Crystal record: CsSrTeF (P4/nmm)

This crystal was derived from NaBaTeF (P4/nmm; itself a constructed crystal) by replacing Na by Cs, then replacing Ba by Sr.

We optimised the atoms and lattice with plane-wave PBEsol in VASP, keeping the symmetry. For comparison we relaxed it with the hybrid HSE06 (VASP) and the machine-learned potential SevenNet-0.

Computing times, on virtual CPUs of a shared Intel Xeon server
Method | k-points | One run
PBEsol (VASP) | 6×6×3 | 2.7 min on 1 CPU
r2SCAN (VASP) | 6×6×3 | 3.4 min on 2 CPUs
SCAN0 (VASP) | 3×3×2 | 1.7 min on 12 CPUs
HSE06 (VASP) | 3×3×2 | 1.7 min on 8 CPUs
SevenNet-0 | n/a | under 1 s on 1 CPU
One run is the wall time to compute the 8-atom cell from scratch, at fixed geometry with those k-points, plus any analysis of its bands, orbitals and charges, which differs between methods. Semilocal runs correct the energies, forces and stresses of SCAN0 (VASP) and HSE06 (VASP) for a coarse k-mesh, and a single run's time leaves them out.

A machine-learned potential finds that this structure, once disturbed, distorts and gains at least 211 meV per atom. Spin-orbit coupling is left out of the properties listed below, though the crystal holds Te. The HSE06 k-mesh is coarse, which can put its gap about 0.05 eV off.

Property | PBEsol | HSE06 | SevenNet-0
Band gap (eV) | 1.09 | 1.83 | n/a
Formation energy (eV/atom) | −2.033 | −2.132 | −2.055
Volume per atom (Å³) | 30.34 | 31.96 | 32.01
Bulk modulus (GPa) | 28 | n/a | n/a
Harmonic-mean electron mass (m_e) | 1.465 | 0.925 | n/a
Harmonic-mean hole mass (m_e) | 1.03 | 1.05 | n/a

In PBEsol the gap is nearly direct; the valence edge is mainly Te p; the conduction edge is mainly Te p and Cs d. SCAN0 typically makes a semiconductor's gap 0.7 eV too wide. The hybrid SCAN0 in the program VASP disagrees on the band gap, giving 2.50 eV.

At 0 K, PBEsol finds no imaginary vibration at the zone centre, though SevenNet-0 finds it unstable against strain.

{"space_group": "P4/nmm (No. 129, origin choice 1)", "abc_angstrom": [4.798, 4.798, 10.545], "angles": [90, 90, 90], "sites": [["F", "2b", 0, 0, 0.5], ["Cs", "2a", 0, 0, 0], ["Te", "2c", 0, 0.5, 0.253], ["Sr", "2c", 0.5, 0, 0.4118]]}